Relaxed structures from a DFT study of these cases:
- a 2-atom Bi cluster on bare cubic TaN(100), distorted
- a single Bi adatom on bare cubic TaN(100), distorted
- a 3-atom Bi cluster on bare cubic TaN(100), distorted
- a 4-atom Bi cluster on bare cubic TaN(100), distorted
- a 5-atom Bi cluster on bare cubic TaN(100), distorted
- a 6-atom Bi cluster on bare cubic TaN(100), distorted

They can include metastable forms and reference structures, such as a clean host or a free molecule. Learned potentials proposed many of the starting structures, and made any amorphous part.

A slab (BiN48Ta48), relaxed in PBEsol with the first 32 atoms held:
97
Lattice="12.4087 0 0 0 12.4087 0 0 0 23.4" pbc="T T F"
N 0 0 2
N 3.102 0 2
N 6.204 0 2
N 9.307 0 2
Ta 1.551 1.551 2
Ta 4.653 1.551 2
Ta 7.755 1.551 2
Ta 10.858 1.551 2
N 0 3.102 2
N 3.102 3.102 2
N 6.204 3.102 2
N 9.307 3.102 2
Ta 1.551 4.653 2
Ta 4.653 4.653 2
Ta 7.755 4.653 2
Ta 10.858 4.653 2
N 0 6.204 2
N 3.102 6.204 2
N 6.204 6.204 2
N 9.307 6.204 2
Ta 1.551 7.755 2
Ta 4.653 7.755 2
Ta 7.755 7.755 2
Ta 10.858 7.755 2
N 0 9.306 2
N 3.102 9.306 2
N 6.204 9.306 2
N 9.307 9.306 2
Ta 1.551 10.858 2
Ta 4.653 10.858 2
Ta 7.755 10.858 2
Ta 10.858 10.858 2
N 4.633 1.387 4.125
N 10.845 1.37 4.116
N 1.55 1.717 4.121
N 7.761 1.719 4.112
Ta 3.245 3.099 4.146
Ta 9.461 3.094 4.14
N 1.546 4.482 4.123
N 7.763 4.476 4.115
N 4.638 4.824 4.124
N 10.831 4.821 4.119
Ta 2.947 6.201 4.131
Ta 9.128 6.203 4.133
N 4.632 7.583 4.123
N 10.827 7.587 4.119
N 1.552 7.923 4.121
N 7.767 7.932 4.115
Ta 3.246 9.313 4.146
Ta 9.46 9.317 4.14
N 1.546 10.689 4.119
N 7.755 10.687 4.112
N 4.638 11.021 4.124
N 10.85 11.037 4.116
Ta 2.931 12.406 4.072
Ta 9.141 12.406 4.135
Ta 0.131 0 4.241
Ta 6.307 0.001 4.211
Ta 6.084 3.096 4.218
Ta 12.287 3.09 4.22
Ta 0.098 6.205 4.205
Ta 6.321 6.205 4.192
Ta 6.081 9.309 4.217
Ta 12.288 9.314 4.22
N 3.144 0.002 6.197
Ta 7.68 1.572 6.198
Ta 10.91 1.591 6.203
Ta 4.736 4.601 6.211
Ta 7.679 4.646 6.204
Ta 10.93 4.641 6.209
Ta 1.468 4.712 6.206
Ta 1.468 7.698 6.204
Ta 4.735 7.805 6.21
Ta 7.679 7.765 6.203
Ta 10.93 7.766 6.209
Ta 7.681 10.838 6.197
Ta 10.912 10.818 6.203
Ta 1.461 1.48 6.289
Ta 4.724 1.633 6.267
Ta 4.722 10.776 6.266
Ta 1.461 10.932 6.29
N 9.267 0 6.378
N 3.093 3.127 6.362
N 9.321 3.113 6.423
N 3.102 6.205 6.377
N 9.283 6.204 6.386
N 3.093 9.281 6.362
N 9.32 9.297 6.422
N 6.2 0.001 6.505
N 12.301 0.001 6.585
N 0.029 3.102 6.593
N 6.186 6.205 6.579
N 12.364 6.205 6.641
N 0.028 9.306 6.593
N 6.241 3.117 6.673
N 6.24 9.292 6.67
Bi 3.087 0 8.58

A slab (BiN48Ta48, net moment 0.1 μB), relaxed in r2SCAN+rVV10 with the first 32 atoms held:
97
Lattice="12.4087 0 0 0 12.4087 0 0 0 23.4" pbc="T T F"
N 0 0 2
N 3.102 0 2
N 6.204 0 2
N 9.307 0 2
Ta 1.551 1.551 2
Ta 4.653 1.551 2
Ta 7.755 1.551 2
Ta 10.858 1.551 2
N 0 3.102 2
N 3.102 3.102 2
N 6.204 3.102 2
N 9.307 3.102 2
Ta 1.551 4.653 2
Ta 4.653 4.653 2
Ta 7.755 4.653 2
Ta 10.858 4.653 2
N 0 6.204 2
N 3.102 6.204 2
N 6.204 6.204 2
N 9.307 6.204 2
Ta 1.551 7.755 2
Ta 4.653 7.755 2
Ta 7.755 7.755 2
Ta 10.858 7.755 2
N 0 9.306 2
N 3.102 9.306 2
N 6.204 9.306 2
N 9.307 9.306 2
Ta 1.551 10.858 2
Ta 4.653 10.858 2
Ta 7.755 10.858 2
Ta 10.858 10.858 2
Ta 2.924 0.007 4.062
Ta 9.105 0.014 4.14
N 4.638 1.399 4.124
N 10.838 1.365 4.149
N 7.775 1.749 4.103
Ta 3.246 3.113 4.131
Ta 9.5 3.104 4.139
N 7.781 4.472 4.135
N 4.639 4.843 4.135
N 10.812 4.85 4.109
Ta 2.943 6.216 4.118
Ta 9.088 6.217 4.135
N 10.808 7.582 4.135
N 1.544 7.939 4.138
N 7.779 7.963 4.106
Ta 3.246 9.312 4.133
Ta 9.498 9.332 4.134
N 1.542 10.699 4.132
N 7.775 10.686 4.136
N 4.636 11.031 4.133
N 10.84 11.071 4.112
Ta 6.324 0.009 4.217
N 1.549 1.73 4.152
Ta 12.273 3.1 4.238
N 1.546 4.496 4.162
Ta 0.092 6.214 4.247
Ta 6.336 6.214 4.206
N 4.641 7.592 4.153
Ta 12.267 9.325 4.234
Ta 0.133 0.012 4.299
Ta 6.093 3.109 4.255
Ta 6.089 9.321 4.262
N 3.163 0.006 6.176
Ta 7.648 1.583 6.202
Ta 10.921 1.578 6.23
Ta 4.759 4.563 6.229
Ta 7.657 4.61 6.228
Ta 1.446 4.744 6.243
Ta 10.948 4.662 6.21
Ta 1.435 7.658 6.23
Ta 10.947 7.728 6.226
Ta 4.748 7.84 6.237
Ta 7.655 7.772 6.208
Ta 7.653 10.814 6.222
Ta 10.928 10.812 6.206
Ta 1.446 1.429 6.344
Ta 4.729 1.651 6.288
N 3.097 3.133 6.345
N 3.093 9.289 6.34
Ta 4.736 10.757 6.286
Ta 1.458 10.986 6.334
N 9.252 0.002 6.364
N 9.329 3.111 6.414
N 3.098 6.209 6.362
N 9.271 6.204 6.375
N 9.331 9.297 6.407
N 6.191 12.407 6.523
N 0.047 3.096 6.607
N 6.173 6.201 6.587
N 0.048 9.312 6.596
N 12.258 12.403 6.679
N 6.242 3.107 6.8
N 12.349 6.199 6.778
N 6.248 9.289 6.784
Bi 3.075 0.015 8.627

A slab (BiN48Ta48, net moment 0.1 μB), relaxed in RPBE with the first 32 atoms held:
97
Lattice="12.4087 0 0 0 12.4087 0 0 0 23.4" pbc="T T F"
N 0 0 2
N 3.102 0 2
N 6.204 0 2
N 9.307 0 2
Ta 1.551 1.551 2
Ta 4.653 1.551 2
Ta 7.755 1.551 2
Ta 10.858 1.551 2
N 0 3.102 2
N 3.102 3.102 2
N 6.204 3.102 2
N 9.307 3.102 2
Ta 1.551 4.653 2
Ta 4.653 4.653 2
Ta 7.755 4.653 2
Ta 10.858 4.653 2
N 0 6.204 2
N 3.102 6.204 2
N 6.204 6.204 2
N 9.307 6.204 2
Ta 1.551 7.755 2
Ta 4.653 7.755 2
Ta 7.755 7.755 2
Ta 10.858 7.755 2
N 0 9.306 2
N 3.102 9.306 2
N 6.204 9.306 2
N 9.307 9.306 2
Ta 1.551 10.858 2
Ta 4.653 10.858 2
Ta 7.755 10.858 2
Ta 10.858 10.858 2
Ta 2.944 0.002 4.104
N 4.644 1.397 4.15
N 4.644 11.012 4.149
Ta 9.161 0 4.184
N 10.853 1.381 4.171
N 1.549 1.71 4.172
N 7.755 1.714 4.168
Ta 3.246 3.098 4.203
Ta 9.457 3.098 4.176
N 1.545 4.488 4.179
N 7.765 4.485 4.177
N 4.624 4.815 4.16
N 10.837 4.813 4.168
Ta 2.946 6.205 4.18
Ta 6.292 6.204 4.248
Ta 9.147 6.205 4.176
N 4.625 7.594 4.16
N 10.837 7.596 4.168
N 1.545 7.922 4.179
N 7.764 7.925 4.177
Ta 3.247 9.31 4.204
Ta 9.456 9.311 4.176
N 1.549 10.7 4.171
N 7.754 10.694 4.168
N 10.854 11.027 4.171
Ta 0.127 0.001 4.346
Ta 6.285 -0.001 4.326
Ta 6.083 3.102 4.288
Ta 12.293 3.091 4.295
Ta 0.091 6.205 4.28
Ta 6.082 9.306 4.288
Ta 12.293 9.318 4.296
N 3.132 0.001 6.248
Ta 7.686 1.518 6.302
Ta 10.911 1.583 6.307
Ta 1.462 4.724 6.321
Ta 4.735 4.688 6.308
Ta 7.643 4.717 6.323
Ta 10.939 4.662 6.311
Ta 1.462 7.685 6.321
Ta 4.734 7.72 6.308
Ta 7.643 7.693 6.323
Ta 10.938 7.747 6.312
Ta 10.911 10.826 6.307
Ta 7.686 10.892 6.302
Ta 1.485 1.456 6.43
Ta 4.696 1.571 6.384
N 3.1 3.13 6.432
N 3.1 9.278 6.432
Ta 4.695 10.838 6.385
Ta 1.484 10.953 6.429
N 9.284 0.001 6.521
N 9.307 3.115 6.478
N 3.095 6.204 6.532
N 9.287 6.205 6.502
N 9.306 9.295 6.479
N 6.193 0 6.715
N 0.031 3.1 6.732
N 6.228 3.11 6.746
N 0.031 9.309 6.731
N 6.227 9.3 6.746
N 12.3 0 6.764
N 12.368 6.205 6.878
N 6.181 6.205 6.954
Bi 3.069 12.406 8.854

A slab (Bi2N48Ta48), relaxed in PBEsol with the first 32 atoms held:
98
Lattice="12.4087 0 0 0 12.4087 0 0 0 23.4" pbc="T T F"
N 0 0 2
N 3.102 0 2
N 6.204 0 2
N 9.307 0 2
Ta 1.551 1.551 2
Ta 4.653 1.551 2
Ta 7.755 1.551 2
Ta 10.858 1.551 2
N 0 3.102 2
N 3.102 3.102 2
N 6.204 3.102 2
N 9.307 3.102 2
Ta 1.551 4.653 2
Ta 4.653 4.653 2
Ta 7.755 4.653 2
Ta 10.858 4.653 2
N 0 6.204 2
N 3.102 6.204 2
N 6.204 6.204 2
N 9.307 6.204 2
Ta 1.551 7.755 2
Ta 4.653 7.755 2
Ta 7.755 7.755 2
Ta 10.858 7.755 2
N 0 9.306 2
N 3.102 9.306 2
N 6.204 9.306 2
N 9.307 9.306 2
Ta 1.551 10.858 2
Ta 4.653 10.858 2
Ta 7.755 10.858 2
Ta 10.858 10.858 2
Ta 2.941 0 4.135
Ta 9.142 0 4.096
N 4.645 1.374 4.119
N 10.861 1.393 4.098
N 1.551 1.724 4.117
N 7.754 1.711 4.117
Ta 3.262 3.098 4.132
Ta 9.463 3.097 4.128
N 1.565 4.478 4.117
N 7.755 4.484 4.118
N 4.639 4.82 4.115
N 10.845 4.826 4.123
Ta 2.943 6.205 4.131
Ta 9.15 6.204 4.131
N 4.64 7.588 4.114
N 10.845 7.582 4.123
N 1.564 7.93 4.117
N 7.755 7.924 4.118
Ta 3.262 9.309 4.131
Ta 9.463 9.311 4.128
N 1.552 10.684 4.117
N 7.754 10.697 4.117
N 4.644 11.033 4.119
N 10.859 11.015 4.098
Ta 0.098 -0.001 4.238
Ta 6.092 3.081 4.222
Ta 12.274 3.095 4.232
Ta 0.118 6.204 4.204
Ta 6.316 6.204 4.21
Ta 6.092 9.328 4.221
Ta 12.274 9.314 4.232
Ta 6.337 -0.001 4.254
N 9.338 -0.001 6.184
Ta 1.496 1.522 6.204
Ta 4.72 1.567 6.209
Ta 10.936 4.627 6.208
Ta 1.477 4.679 6.202
Ta 4.721 4.65 6.199
Ta 7.67 4.713 6.206
Ta 1.476 7.729 6.202
Ta 7.67 7.695 6.206
Ta 4.72 7.758 6.199
Ta 10.936 7.781 6.208
Ta 4.72 10.841 6.209
Ta 1.496 10.886 6.204
Ta 7.731 1.5 6.336
Ta 10.885 1.606 6.331
N 9.29 3.186 6.296
N 9.29 9.223 6.295
Ta 10.885 10.802 6.331
Ta 7.731 10.908 6.337
N 3.087 0 6.418
N 3.12 3.103 6.398
N 3.084 6.204 6.407
N 9.301 6.204 6.385
N 3.12 9.305 6.398
N 12.381 0 6.541
N 6.163 0 6.604
N 0.049 3.106 6.593
N 6.222 3.106 6.561
N 6.153 6.204 6.645
N 12.391 6.204 6.624
N 0.049 9.302 6.593
N 6.222 9.302 6.56
Bi 9.33 1.505 8.909
Bi 9.33 10.902 8.909

A slab (Bi2N48Ta48), relaxed in PBEsol with the first 32 atoms held:
98
Lattice="12.4087 0 0 0 12.4087 0 0 0 23.4" pbc="T T F"
N 0 0 2
N 3.102 0 2
N 6.204 0 2
N 9.307 0 2
Ta 1.551 1.551 2
Ta 4.653 1.551 2
Ta 7.755 1.551 2
Ta 10.858 1.551 2
N 0 3.102 2
N 3.102 3.102 2
N 6.204 3.102 2
N 9.307 3.102 2
Ta 1.551 4.653 2
Ta 4.653 4.653 2
Ta 7.755 4.653 2
Ta 10.858 4.653 2
N 0 6.204 2
N 3.102 6.204 2
N 6.204 6.204 2
N 9.307 6.204 2
Ta 1.551 7.755 2
Ta 4.653 7.755 2
Ta 7.755 7.755 2
Ta 10.858 7.755 2
N 0 9.306 2
N 3.102 9.306 2
N 6.204 9.306 2
N 9.307 9.306 2
Ta 1.551 10.858 2
Ta 4.653 10.858 2
Ta 7.755 10.858 2
Ta 10.858 10.858 2
N 4.646 1.374 4.112
N 10.86 1.379 4.124
N 1.574 1.718 4.118
N 7.773 1.724 4.123
Ta 3.273 3.102 4.135
Ta 9.462 3.101 4.125
N 1.575 4.488 4.118
N 7.775 4.48 4.122
N 4.646 4.831 4.112
N 10.859 4.825 4.125
N 4.663 7.581 4.115
N 10.86 7.589 4.088
N 1.562 7.931 4.11
N 7.771 7.912 4.106
Ta 3.267 9.306 4.132
Ta 9.484 9.306 4.096
N 1.563 10.682 4.111
N 7.771 10.701 4.106
N 4.661 11.031 4.115
N 10.86 11.024 4.088
Ta 6.077 3.103 4.178
Ta 12.303 3.102 4.2
Ta 0.118 6.224 4.223
Ta 2.955 6.21 4.152
Ta 6.346 6.214 4.23
Ta 9.164 6.22 4.168
Ta 6.099 9.307 4.169
Ta 12.269 9.306 4.212
Ta 0.119 12.388 4.223
Ta 2.955 12.404 4.152
Ta 6.346 12.399 4.231
Ta 9.165 12.394 4.168
Ta 1.499 1.539 6.205
Ta 4.722 1.543 6.195
Ta 7.693 1.493 6.209
Ta 10.944 1.605 6.207
Ta 10.944 4.599 6.208
Ta 1.498 4.664 6.205
Ta 4.723 4.661 6.196
Ta 7.693 4.711 6.209
Ta 1.519 7.696 6.201
Ta 4.691 7.716 6.194
N 9.276 9.306 6.185
Ta 1.518 10.916 6.201
Ta 4.693 10.897 6.195
Ta 7.698 7.717 6.321
Ta 7.698 10.894 6.321
N 9.319 0.007 6.4
N 3.134 3.102 6.408
N 9.313 3.101 6.384
N 9.318 6.197 6.4
Ta 10.926 7.845 6.353
N 3.137 9.306 6.378
N 6.131 9.306 6.39
Ta 10.926 10.768 6.352
N 3.095 0.025 6.47
N 6.227 3.101 6.55
N 3.095 6.178 6.47
N 0.148 9.306 6.456
N 6.178 0.015 6.624
N 12.386 0.006 6.565
N 0.05 3.102 6.618
N 6.177 6.189 6.624
N 12.386 6.198 6.566
Bi 7.804 9.306 8.914
Bi 10.797 9.306 8.972

A slab (Bi2N48Ta48, net moment 0.2 μB), relaxed in r2SCAN+rVV10 with the first 32 atoms held:
98
Lattice="12.4087 0 0 0 12.4087 0 0 0 23.4" pbc="T T F"
N 0 0 2
N 3.102 0 2
N 6.204 0 2
N 9.307 0 2
Ta 1.551 1.551 2
Ta 4.653 1.551 2
Ta 7.755 1.551 2
Ta 10.858 1.551 2
N 0 3.102 2
N 3.102 3.102 2
N 6.204 3.102 2
N 9.307 3.102 2
Ta 1.551 4.653 2
Ta 4.653 4.653 2
Ta 7.755 4.653 2
Ta 10.858 4.653 2
N 0 6.204 2
N 3.102 6.204 2
N 6.204 6.204 2
N 9.307 6.204 2
Ta 1.551 7.755 2
Ta 4.653 7.755 2
Ta 7.755 7.755 2
Ta 10.858 7.755 2
N 0 9.306 2
N 3.102 9.306 2
N 6.204 9.306 2
N 9.307 9.306 2
Ta 1.551 10.858 2
Ta 4.653 10.858 2
Ta 7.755 10.858 2
Ta 10.858 10.858 2
Ta 2.898 0.013 4.128
Ta 9.138 0.006 4.086
N 10.861 1.406 4.101
N 7.754 1.72 4.14
N 1.565 1.753 4.114
Ta 3.306 3.108 4.137
Ta 9.456 3.111 4.112
N 1.576 4.467 4.135
N 7.75 4.507 4.144
N 4.621 4.846 4.106
N 10.853 4.839 4.138
Ta 2.899 6.216 4.132
Ta 9.158 6.222 4.118
N 4.617 7.585 4.138
N 7.738 7.932 4.132
N 1.571 7.962 4.109
Ta 3.303 9.328 4.131
Ta 9.454 9.302 4.115
N 1.569 10.68 4.149
N 7.747 10.708 4.12
N 10.854 11.014 4.114
N 4.631 11.069 4.111
N 4.628 1.368 4.155
Ta 6.074 3.09 4.228
Ta 0.144 6.21 4.217
N 10.864 7.591 4.161
Ta 6.068 9.335 4.231
Ta 0.111 0.003 4.258
Ta 6.324 0.012 4.32
Ta 12.283 3.101 4.289
Ta 6.296 6.217 4.254
Ta 12.284 9.326 4.297
N 9.358 0.006 6.17
Ta 1.451 1.534 6.211
Ta 4.748 1.538 6.242
Ta 1.465 4.636 6.221
Ta 10.958 4.572 6.231
Ta 4.751 4.684 6.207
Ta 7.65 4.747 6.234
Ta 4.747 7.699 6.226
Ta 7.641 7.654 6.231
Ta 1.459 7.759 6.208
Ta 10.946 7.836 6.242
Ta 4.754 10.841 6.216
Ta 1.462 10.858 6.234
N 9.278 3.188 6.278
N 9.273 9.23 6.275
N 3.064 -0.001 6.39
Ta 7.712 1.46 6.382
Ta 10.89 1.641 6.365
N 3.131 3.098 6.377
N 3.07 6.201 6.397
N 9.306 6.209 6.369
N 3.134 9.309 6.377
Ta 10.903 10.773 6.377
Ta 7.728 10.954 6.371
N 6.237 3.105 6.567
N 12.378 6.204 6.606
N 6.237 9.295 6.561
N 12.354 12.406 6.569
N 0.065 3.1 6.715
N 0.067 9.301 6.718
N 6.138 12.398 6.722
N 6.155 6.197 6.816
Bi 9.317 1.514 8.945
Bi 9.322 10.894 8.945

A slab (Bi2N48Ta48), relaxed in RPBE with the first 32 atoms held:
98
Lattice="12.4087 0 0 0 12.4087 0 0 0 23.4" pbc="T T F"
N 0 0 2
N 3.102 0 2
N 6.204 0 2
N 9.307 0 2
Ta 1.551 1.551 2
Ta 4.653 1.551 2
Ta 7.755 1.551 2
Ta 10.858 1.551 2
N 0 3.102 2
N 3.102 3.102 2
N 6.204 3.102 2
N 9.307 3.102 2
Ta 1.551 4.653 2
Ta 4.653 4.653 2
Ta 7.755 4.653 2
Ta 10.858 4.653 2
N 0 6.204 2
N 3.102 6.204 2
N 6.204 6.204 2
N 9.307 6.204 2
Ta 1.551 7.755 2
Ta 4.653 7.755 2
Ta 7.755 7.755 2
Ta 10.858 7.755 2
N 0 9.306 2
N 3.102 9.306 2
N 6.204 9.306 2
N 9.307 9.306 2
Ta 1.551 10.858 2
Ta 4.653 10.858 2
Ta 7.755 10.858 2
Ta 10.858 10.858 2
Ta 9.182 0 4.147
N 10.876 1.41 4.138
N 10.875 10.998 4.139
Ta 2.954 -0.001 4.18
N 4.659 1.372 4.173
N 1.554 1.717 4.174
N 7.745 1.686 4.154
Ta 3.269 3.088 4.179
Ta 9.437 3.088 4.17
N 1.563 4.474 4.173
N 7.752 4.5 4.176
N 4.621 4.81 4.16
N 10.848 4.806 4.177
Ta 2.93 6.204 4.176
Ta 9.167 6.205 4.172
N 4.621 7.599 4.16
N 10.849 7.602 4.176
N 1.563 7.934 4.173
N 7.751 7.909 4.176
Ta 3.269 9.321 4.178
Ta 9.436 9.319 4.17
N 1.553 10.691 4.173
N 7.745 10.723 4.154
N 4.661 11.037 4.173
Ta 0.102 -0.001 4.327
Ta 6.092 3.084 4.278
Ta 12.293 3.091 4.341
Ta 0.113 6.204 4.263
Ta 6.279 6.204 4.27
Ta 6.092 9.325 4.278
Ta 12.292 9.317 4.34
Ta 6.327 0 4.4
N 9.356 0 6.289
Ta 1.481 1.532 6.313
Ta 4.728 1.542 6.319
Ta 10.935 4.622 6.314
Ta 1.467 4.671 6.312
Ta 4.745 4.717 6.308
Ta 7.643 4.747 6.32
Ta 1.467 7.737 6.311
Ta 4.745 7.692 6.309
Ta 7.643 7.661 6.32
Ta 10.934 7.786 6.313
Ta 1.482 10.876 6.313
Ta 4.727 10.866 6.319
N 9.273 3.181 6.375
N 9.273 9.228 6.375
N 3.078 0 6.534
Ta 7.742 1.494 6.479
Ta 10.88 1.619 6.471
N 3.128 3.11 6.466
N 3.074 6.204 6.514
N 9.304 6.204 6.484
N 3.128 9.298 6.466
Ta 10.88 10.79 6.472
Ta 7.742 10.915 6.479
N 12.372 0 6.696
N 6.216 3.111 6.668
N 6.216 9.297 6.669
N 6.164 -0.001 6.812
N 0.051 3.109 6.782
N 12.385 6.204 6.8
N 0.051 9.299 6.782
N 6.169 6.204 6.986
Bi 9.316 1.533 9.122
Bi 9.316 10.876 9.123

A slab (Bi3N48Ta48), relaxed in PBEsol with the first 32 atoms held:
99
Lattice="12.4087 0 0 0 12.4087 0 0 0 23.4" pbc="T T F"
N 0 0 2
N 3.102 0 2
N 6.204 0 2
N 9.307 0 2
Ta 1.551 1.551 2
Ta 4.653 1.551 2
Ta 7.755 1.551 2
Ta 10.858 1.551 2
N 0 3.102 2
N 3.102 3.102 2
N 6.204 3.102 2
N 9.307 3.102 2
Ta 1.551 4.653 2
Ta 4.653 4.653 2
Ta 7.755 4.653 2
Ta 10.858 4.653 2
N 0 6.204 2
N 3.102 6.204 2
N 6.204 6.204 2
N 9.307 6.204 2
Ta 1.551 7.755 2
Ta 4.653 7.755 2
Ta 7.755 7.755 2
Ta 10.858 7.755 2
N 0 9.306 2
N 3.102 9.306 2
N 6.204 9.306 2
N 9.307 9.306 2
Ta 1.551 10.858 2
Ta 4.653 10.858 2
Ta 7.755 10.858 2
Ta 10.858 10.858 2
Ta 9.148 0 4.111
N 4.651 1.379 4.12
N 10.856 1.391 4.091
N 1.557 1.72 4.118
N 7.759 1.715 4.111
Ta 3.264 3.098 4.139
Ta 9.459 3.094 4.138
N 1.566 4.48 4.115
N 7.76 4.487 4.12
N 4.642 4.819 4.111
N 10.851 4.821 4.121
Ta 2.951 6.204 4.145
Ta 9.163 6.204 4.144
N 4.642 7.59 4.111
N 10.851 7.587 4.121
N 1.566 7.928 4.115
N 7.76 7.922 4.12
Ta 3.263 9.311 4.139
Ta 9.459 9.314 4.138
N 1.557 10.688 4.118
N 7.759 10.693 4.111
N 4.651 11.029 4.119
N 10.856 11.018 4.091
Ta 0.098 0 4.229
Ta 2.955 0 4.15
Ta 6.336 0 4.24
Ta 6.089 3.091 4.204
Ta 12.281 3.099 4.215
Ta 0.118 6.204 4.198
Ta 6.319 6.204 4.203
Ta 6.089 9.317 4.204
Ta 12.281 9.31 4.214
N 9.338 0 6.206
Ta 1.503 1.52 6.206
Ta 4.708 1.544 6.208
Ta 10.932 4.628 6.21
Ta 1.492 4.685 6.205
Ta 4.711 4.668 6.2
Ta 7.682 4.719 6.21
Ta 1.492 7.723 6.205
Ta 4.711 7.74 6.2
Ta 7.682 7.69 6.21
Ta 10.932 7.78 6.21
Ta 1.503 10.889 6.206
Ta 4.708 10.865 6.208
Ta 7.696 1.485 6.298
Ta 10.924 1.607 6.295
N 9.291 3.155 6.314
N 9.291 9.254 6.314
Ta 10.924 10.801 6.295
Ta 7.696 10.924 6.298
N 3.121 3.103 6.399
N 3.09 6.204 6.437
N 9.309 6.204 6.407
N 3.121 9.305 6.399
N 3.091 0 6.452
N 6.21 3.11 6.537
N 6.21 9.298 6.537
N 6.153 0 6.63
N 12.391 0 6.561
N 0.06 3.116 6.582
N 12.397 6.204 6.62
N 0.06 9.293 6.582
N 6.165 6.204 6.651
Bi 9.324 1.628 8.903
Bi 9.324 10.781 8.903
Bi 9.627 0 11.294

A slab (Bi3N48Ta48), relaxed in PBEsol with the first 32 atoms held:
99
Lattice="12.4087 0 0 0 12.4087 0 0 0 23.4" pbc="T T F"
N 0 0 2
N 3.102 0 2
N 6.204 0 2
N 9.307 0 2
Ta 1.551 1.551 2
Ta 4.653 1.551 2
Ta 7.755 1.551 2
Ta 10.858 1.551 2
N 0 3.102 2
N 3.102 3.102 2
N 6.204 3.102 2
N 9.307 3.102 2
Ta 1.551 4.653 2
Ta 4.653 4.653 2
Ta 7.755 4.653 2
Ta 10.858 4.653 2
N 0 6.204 2
N 3.102 6.204 2
N 6.204 6.204 2
N 9.307 6.204 2
Ta 1.551 7.755 2
Ta 4.653 7.755 2
Ta 7.755 7.755 2
Ta 10.858 7.755 2
N 0 9.306 2
N 3.102 9.306 2
N 6.204 9.306 2
N 9.307 9.306 2
Ta 1.551 10.858 2
Ta 4.653 10.858 2
Ta 7.755 10.858 2
Ta 10.858 10.858 2
Ta 9.137 -0.001 4.138
N 4.655 1.385 4.059
N 10.844 1.38 4.111
N 1.573 1.722 4.116
N 7.762 1.726 4.094
Ta 9.444 3.095 4.148
N 1.559 4.474 4.11
N 7.761 4.488 4.12
N 4.627 4.831 4.116
N 10.848 4.819 4.117
Ta 2.924 6.204 4.148
Ta 9.161 6.204 4.122
N 4.626 7.578 4.117
N 10.847 7.591 4.117
N 1.559 7.935 4.11
N 7.761 7.921 4.12
Ta 9.443 9.315 4.149
N 1.572 10.687 4.116
N 7.758 10.682 4.091
N 4.656 11.024 4.059
N 10.845 11.029 4.111
Ta 0.126 0 4.193
Ta 2.971 0 4.157
Ta 6.351 0.001 4.197
Ta 3.274 3.095 4.156
Ta 6.07 3.08 4.219
Ta 12.295 3.095 4.202
Ta 0.118 6.204 4.186
Ta 6.31 6.205 4.205
Ta 3.274 9.314 4.155
Ta 6.068 9.327 4.219
Ta 12.295 9.313 4.202
Ta 1.46 1.549 6.203
Ta 10.929 1.617 6.198
Ta 10.947 4.616 6.201
Ta 1.485 4.654 6.199
Ta 4.72 4.68 6.203
Ta 7.681 4.725 6.205
Ta 4.721 7.728 6.205
Ta 7.68 7.684 6.206
Ta 1.485 7.755 6.198
Ta 10.946 7.794 6.201
Ta 10.928 10.794 6.198
Ta 1.46 10.861 6.203
N 9.378 0.002 6.312
Ta 7.675 1.426 6.347
Ta 4.676 1.614 6.33
Ta 4.672 10.792 6.33
Ta 7.682 10.977 6.343
N 6.067 12.404 6.343
N 3.044 0 6.363
N 3.086 3.137 6.406
N 9.319 3.118 6.38
N 3.075 6.204 6.424
N 9.32 6.205 6.394
N 3.085 9.27 6.404
N 9.318 9.292 6.384
N 6.261 3.129 6.482
N 6.26 9.281 6.482
N 12.379 0 6.566
N 12.396 6.205 6.599
N 0.026 3.112 6.656
N 6.177 6.204 6.671
N 0.025 9.297 6.655
Bi 7.816 12.372 9.067
Bi 5.14 1.471 9.247
Bi 5.109 10.928 9.255
